Relaxed surfaces of CsCdBr2Cl (P4/mmm)

Miller indices refer to the conventional cell with roughly a = 5.5 Å, c = 5.3 Å. A slab's termination, or an adsorbate's site, needn't be the most stable one. Unless it was free, the lattice is the bulk crystal's, which may come from another functional.

A (210) slab (24 Br, 12 Cd, 12 Cl and 12 Cs atoms), relaxed in r2SCAN with the first 24 atoms held:
60
Lattice="10.5199 0 0 0 12.4049 0 0 0 31.2659" pbc="T T F"
Cs 2.63 1.24 13.152
Cs 7.89 1.24 13.152
Br 0 7.443 13.152
Br 5.26 7.443 13.152
Cd 0 4.962 14.392
Cl 2.63 4.962 14.392
Cd 5.26 4.962 14.392
Cl 7.89 4.962 14.392
Br 0 11.164 14.392
Br 5.26 11.164 14.392
Br 0 2.481 15.633
Br 5.26 2.481 15.633
Cs 2.63 8.683 15.633
Cs 7.89 8.683 15.633
Cd 0 0 16.873
Cl 2.63 0 16.873
Cd 5.26 0 16.873
Cl 7.89 0 16.873
Br 0 6.202 16.873
Br 5.26 6.202 16.873
Cs 2.63 3.721 18.114
Cs 7.89 3.721 18.114
Br 0 9.924 18.114
Br 5.26 9.924 18.114
Br 0.181 4.887 8.121
Cs 2.711 11.233 8.538
Cl 3.105 2.399 8.683
Cl 7.508 3.171 8.786
Cd 10.118 2.798 9.373
Br 5.12 8.639 9.482
Br 0.101 8.88 9.452
Cd 5.332 2.39 9.594
Br 10.269 0.35 10.068
Cs 7.98 6.49 10.574
Br 5.535 12.387 10.626
Cs 2.518 6.304 10.697
Br 5.215 3.879 11.826
Cd 5.288 9.861 11.824
Br 10.511 3.713 11.945
Cd 10.504 9.894 11.856
Cl 2.598 10.262 11.953
Cl 7.926 9.979 12.099
Cl 2.666 7.388 19.167
Br 5.251 1.248 19.321
Cl 7.858 7.105 19.312
Br 10.475 1.083 19.44
Cd 0.028 7.506 19.442
Cd 5.244 7.472 19.41
Br 0.275 4.98 20.64
Cs 7.778 11.063 20.569
Cs 2.72 10.876 20.692
Br 5.009 4.612 21.198
Cd 0.072 2.572 21.672
Br 5.361 8.487 21.814
Br 10.38 8.728 21.784
Cd 4.858 2.164 21.893
Cl 2.248 1.791 22.479
Cl 8.365 2.563 22.583
Cs 7.971 6.133 22.728
Br 5.441 0.075 23.145

A (210) slab (24 Br, 12 Cd, 12 Cl and 12 Cs atoms), relaxed in r2SCAN with the first 20 atoms held:
60
Lattice="10.5199 0 0 0 12.4049 0 0 0 30.0254" pbc="T T F"
Br 0 3.721 13.152
Br 5.26 3.721 13.152
Cd 0 9.924 13.152
Cl 2.63 9.924 13.152
Cd 5.26 9.924 13.152
Cl 7.89 9.924 13.152
Cs 2.63 1.24 14.392
Cs 7.89 1.24 14.392
Br 0 7.443 14.392
Br 5.26 7.443 14.392
Cd 0 4.962 15.633
Cl 2.63 4.962 15.633
Cd 5.26 4.962 15.633
Cl 7.89 4.962 15.633
Br 0 11.164 15.633
Br 5.26 11.164 15.633
Br 0 2.481 16.873
Br 5.26 2.481 16.873
Cs 2.63 8.683 16.873
Cs 7.89 8.683 16.873
Cl 3.985 8.98 7.019
Cl 8.186 8.744 7.38
Cd 5.82 7.938 8.065
Br 0.043 1.207 8.28
Br 5.32 1.484 8.286
Br 6.847 5.623 8.73
Cd 9.236 6.951 8.756
Br 0.408 5.076 9.111
Cs 2.721 11.437 9.348
Cs 7.919 11.615 9.579
Cd 0.034 2.554 10.481
Br 10.362 8.648 10.565
Cd 5.286 2.389 10.669
Br 5.322 8.65 10.674
Cl 2.678 2.728 10.876
Cl 7.925 2.675 10.92
Cs 2.586 6.195 12.025
Br 0.075 12.379 11.978
Br 5.226 12.39 12.012
Cs 7.879 6.119 12.29
Cd 0 0.027 18.133
Cd 5.259 0.025 18.144
Br 5.265 6.209 18.063
Br 10.516 6.209 18.06
Cl 2.632 12.252 18.061
Cl 7.887 12.255 18.064
Br 5.261 9.796 19.446
Cs 2.629 3.778 19.496
Cs 7.89 3.775 19.509
Br 10.518 9.793 19.451
Br 0.001 1.138 20.577
Br 5.258 1.143 20.584
Cd -0.001 7.28 20.569
Cd 5.259 7.276 20.572
Cl 2.632 7.76 20.891
Cl 7.886 7.763 20.892
Cs 2.63 11.221 21.4
Cs 7.889 11.223 21.403
Br 5.263 5.095 21.896
Br 10.516 5.101 21.895

A (211) slab (24 Br, 12 Cd, 12 Cl and 12 Cs atoms), relaxed in r2SCAN with the first 24 atoms held:
60
Lattice="7.6448 0 0 0.8134 18.8737 0 0 0 29.8434" pbc="T T F"
Br 2.42 7.719 12.678
Cl 6.242 7.719 12.678
Br 2.826 17.156 12.678
Cl 6.649 17.156 12.678
Br 0.407 4.545 13.8
Cs 4.229 4.545 13.8
Cd 4.432 9.263 13.8
Br 0.813 13.982 13.8
Cs 4.636 13.982 13.8
Cd 4.839 18.7 13.8
Cl 2.216 1.37 14.922
Br 6.039 1.37 14.922
Cl 2.623 10.807 14.922
Br 6.445 10.807 14.922
Cd 0.407 2.914 16.044
Cs 0.61 7.633 16.044
Br 4.432 7.633 16.044
Cd 0.813 12.351 16.044
Cs 1.017 17.07 16.044
Br 4.839 17.07 16.044
Br 2.42 4.458 17.166
Cl 6.242 4.458 17.166
Br 2.826 13.895 17.166
Cl 6.649 13.895 17.166
Br 3.648 1.678 7.529
Cl 4.102 11.08 7.713
Br 0.427 7.945 9.347
Cs 4.27 7.866 9.347
Cs 4.682 17.249 9.379
Br 0.833 17.366 9.353
Cd 4.02 3.166 9.488
Cd 4.449 12.591 9.498
Br 6.152 4.557 10.107
Br 6.603 13.963 10.071
Cl 2.262 4.641 10.494
Cl 2.714 14.111 10.465
Cd 0.389 6.302 11.398
Cd 0.798 15.728 11.405
Br 4.098 1.392 11.55
Cs 0.273 1.444 11.648
Br 4.501 10.846 11.576
Cs 0.68 10.863 11.66
Cs 4.159 1.315 18.183
Cs 4.566 10.734 18.196
Br 0.338 1.332 18.267
Br 0.741 10.786 18.293
Cd 4.45 5.875 18.446
Cd 4.854 15.324 18.438
Cl 2.577 7.536 19.349
Cl 2.938 16.941 19.379
Br 6.332 7.621 19.737
Br 6.694 17.089 19.773
Cd 1.204 18.46 20.345
Cd 0.819 9.011 20.355
Br 4.412 4.233 20.496
Cs 0.569 4.311 20.497
Br 4.819 13.685 20.49
Cs 0.97 13.802 20.464
Cl 0.737 1.097 22.131
Br 1.191 10.5 22.314

A (102) slab (24 Br, 12 Cd, 12 Cl and 12 Cs atoms), relaxed in r2SCAN with the first 24 atoms held:
60
Lattice="11.0953 0 0 0 12.2789 0 0 0 30.6387" pbc="T T F"
Cs 2.774 5.886 12.943
Cs 8.321 5.886 12.943
Br 0 12.026 12.943
Br 5.548 12.026 12.943
Cl 0 3.38 14.131
Cl 5.548 3.38 14.131
Cd 0 9.519 14.131
Br 2.774 9.519 14.131
Cd 5.548 9.519 14.131
Br 8.321 9.519 14.131
Cs 2.774 0.873 15.319
Cs 8.321 0.873 15.319
Br 0 7.013 15.319
Br 5.548 7.013 15.319
Cd 0 4.506 16.508
Br 2.774 4.506 16.508
Cd 5.548 4.506 16.508
Br 8.321 4.506 16.508
Cl 0 10.646 16.508
Cl 5.548 10.646 16.508
Br 0 2 17.696
Br 5.548 2 17.696
Cs 2.774 8.139 17.696
Cs 8.321 8.139 17.696
Br 0.159 9.58 8.086
Cs 2.884 3.387 8.435
Br 3.338 7.328 8.455
Br 7.986 7.807 8.77
Cl 0.226 1.257 9.447
Cd 10.738 7.505 9.405
Cl 5.34 1.04 9.482
Cd 5.611 7.165 9.562
Br 11.063 5.036 9.983
Cs 8.486 11.318 10.255
Cs 2.694 10.955 10.526
Br 5.619 4.726 10.563
Cd 0 2.238 11.725
Cd 5.578 2.185 11.714
Cl 5.422 8.53 11.702
Br 8.374 2.379 11.792
Cl 0.048 8.33 11.818
Br 2.746 2.433 11.905
Br 8.294 11.592 18.734
Cl 5.596 5.696 18.82
Br 2.826 11.647 18.846
Cl 10.969 5.496 18.937
Cd 0.03 11.841 18.925
Cd 5.547 11.788 18.914
Cs 8.241 3.07 20.113
Br 0.071 9.3 20.076
Cs 2.938 2.707 20.383
Br 5.515 8.99 20.656
Cd 0.064 6.861 21.077
Cl 5.773 0.49 21.192
Cl 10.888 0.707 21.157
Cd 5.19 6.521 21.233
Br 2.438 6.219 21.869
Br 8.886 6.698 22.184
Cs 8.432 10.638 22.204
Br 5.707 4.446 22.552

A (201) slab (24 Br, 12 Cd, 12 Cl and 12 Cs atoms), relaxed in r2SCAN with the first 24 atoms held:
60
Lattice="11.0953 0 0 0 11.8931 0 0 0 31.1014" pbc="T T F"
Cl 0 4.391 13.097
Cl 5.548 4.391 13.097
Cs 2.774 10.338 13.097
Cs 8.321 10.338 13.097
Br 0 0.771 14.324
Br 5.548 0.771 14.324
Cd 0 6.718 14.324
Br 2.774 6.718 14.324
Cd 5.548 6.718 14.324
Br 8.321 6.718 14.324
Cs 2.774 3.097 15.551
Cs 8.321 3.097 15.551
Cl 0 9.044 15.551
Cl 5.548 9.044 15.551
Br 0 5.424 16.777
Br 5.548 5.424 16.777
Cd 0 11.37 16.777
Br 2.774 11.37 16.777
Cd 5.548 11.37 16.777
Br 8.321 11.37 16.777
Cl 0 1.803 18.004
Cl 5.548 1.803 18.004
Cs 2.774 7.75 18.004
Cs 8.321 7.75 18.004
Cl 0.233 7.105 8.239
Br 3.482 9.106 8.413
Cs 2.925 0.917 8.504
Br 8.106 8.974 8.739
Br 0.141 3.161 9.379
Br 5.446 3.4 9.436
Cd 10.809 9.088 9.431
Cd 5.702 9.399 9.595
Cl 0.231 11.327 10.199
Cs 8.509 5.401 10.567
Cs 2.631 5.595 10.63
Cl 5.454 11.592 10.79
Br 5.582 7.805 11.746
Cd 0.008 2.101 11.773
Cd 5.603 2.164 11.768
Br 8.382 1.9 11.892
Br 11.07 8.045 11.939
Br 2.751 1.95 11.991
Br 8.298 4.245 19.11
Br 2.834 4.295 19.21
Br 5.522 10.043 19.162
Cd 0.055 4.031 19.333
Cd 5.556 4.094 19.328
Br 0.035 10.283 19.355
Cl 11.001 6.495 20.311
Cs 8.179 0.599 20.471
Cs 2.961 0.794 20.534
Cl 5.779 6.761 20.902
Cd 0.155 8.689 21.506
Br 10.993 2.794 21.665
Br 5.689 3.034 21.723
Cd 5.262 9 21.67
Br 2.558 9.114 22.362
Cs 8.473 5.277 22.597
Br 9.029 8.982 22.689
Cl 5.781 10.983 22.863

A (112) slab (12 Br, 6 Cd, 6 Cl and 6 Cs atoms), relaxed in r2SCAN with the first 12 atoms held:
30
Lattice="7.8455 0 0 0 9.4456 0 0 0 29.4868" pbc="T T F"
Br 1.961 1.3 12.559
Br 5.884 1.3 12.559
Cl 0 4.394 13.651
Cs 3.923 4.394 13.651
Cd 3.923 9.116 13.651
Br 1.961 7.487 14.743
Br 5.884 7.487 14.743
Cs 0 1.135 15.836
Cl 3.923 1.135 15.836
Cd 0 5.858 15.836
Br 1.961 4.229 16.928
Br 5.884 4.229 16.928
Br 3.901 7.582 7.446
Cs 3.918 1.323 9.315
Cl 7.843 1.306 9.433
Cd 3.92 6.105 9.453
Br 1.913 4.582 10.19
Br 5.921 4.576 10.182
Cd 0 2.863 11.378
Cs 7.843 7.695 11.44
Cl 3.926 7.751 11.434
Cs 3.92 7.28 18.047
Cd 3.923 2.666 18.108
Cl 0.004 7.224 18.053
Br 5.836 0.947 19.297
Br 1.998 0.953 19.305
Cd 7.843 8.869 20.034
Cl 3.92 4.223 20.054
Cs 7.841 4.206 20.171
Br 7.824 7.393 22.041
